Relaxed structures: ScV3B8

One point defect at a time was put into ScV3B8: Sc vacancy; V-on-Sc antisite. The perfect cell has 48 atoms. Its lattice was held, and the atoms relaxed.

ScV3B8 (P6/mmm), relaxed in PBEsol:
{"group": "P6/mmm", "cell": {"a": 3.004, "c": 12.476}, "sites": [["B", "4h", "1/3", "2/3", 0.141], ["B", "4h", "1/3", "2/3", 0.3808], ["Sc", "1a", 0, 0, 0], ["V", "1b", 0, 0, 0.5], ["V", "2e", 0, 0, 0.2637]]}

A neutral Sc vacancy in ScV3B8 (P6/mmm), 48-atom cell, relaxed in r2SCAN:
{"group": "P6/mmm", "cell": {"a": 6.023, "c": 12.6}, "sites": [["B", "4h", "1/3", "2/3", 0.1408], ["B", "4h", "1/3", "2/3", 0.3812], ["B", "12o", 0.1659, 0.3317, 0.1429], ["B", "12o", 0.1667, 0.3334, 0.3813], ["Sc", "3f", 0, 0.5, 0], ["V", "1b", 0, 0, 0.5], ["V", "2e", 0, 0, 0.2652], ["V", "3g", 0, 0.5, 0.5], ["V", "6i", 0, 0.5, 0.2649]]}

A neutral Sc vacancy in ScV3B8 (P6/mmm), 48-atom cell, relaxed in PBEsol:
{"group": "P6/mmm", "cell": {"a": 6.009, "c": 12.476}, "sites": [["B", "4h", "1/3", "2/3", 0.1404], ["B", "4h", "1/3", "2/3", 0.381], ["B", "12o", 0.1659, 0.3319, 0.1424], ["B", "12o", 0.1667, 0.3334, 0.3811], ["Sc", "3f", 0, 0.5, 0], ["V", "1b", 0, 0, 0.5], ["V", "2e", 0, 0, 0.2644], ["V", "3g", 0, 0.5, 0.5], ["V", "6i", 0, 0.5, 0.2643]]}

A neutral V-on-Sc antisite in ScV3B8 (P6/mmm), 48-atom cell, relaxed in r2SCAN:
{"group": "P6/mmm", "cell": {"a": 6.023, "c": 12.6}, "sites": [["B", "4h", "1/3", "2/3", 0.1381], ["B", "4h", "1/3", "2/3", 0.3798], ["B", "12o", 0.1657, 0.3314, 0.1376], ["B", "12o", 0.1667, 0.3335, 0.3795], ["Sc", "3f", 0, 0.5, 0], ["V", "1a", 0, 0, 0], ["V", "1b", 0, 0, 0.5], ["V", "2e", 0, 0, 0.2608], ["V", "3g", 0, 0.5, 0.5], ["V", "6i", 0, 0.5, 0.2612]]}

A neutral V-on-Sc antisite in ScV3B8 (P6/mmm), 48-atom cell, relaxed in PBEsol:
{"group": "P6/mmm", "cell": {"a": 6.009, "c": 12.476}, "sites": [["B", "4h", "1/3", "2/3", 0.1378], ["B", "4h", "1/3", "2/3", 0.3796], ["B", "12o", 0.1657, 0.3314, 0.1369], ["B", "12o", 0.1667, 0.3335, 0.3793], ["Sc", "3f", 0, 0.5, 0], ["V", "1a", 0, 0, 0], ["V", "1b", 0, 0, 0.5], ["V", "2e", 0, 0, 0.2601], ["V", "3g", 0, 0.5, 0.5], ["V", "6i", 0, 0.5, 0.2605]]}
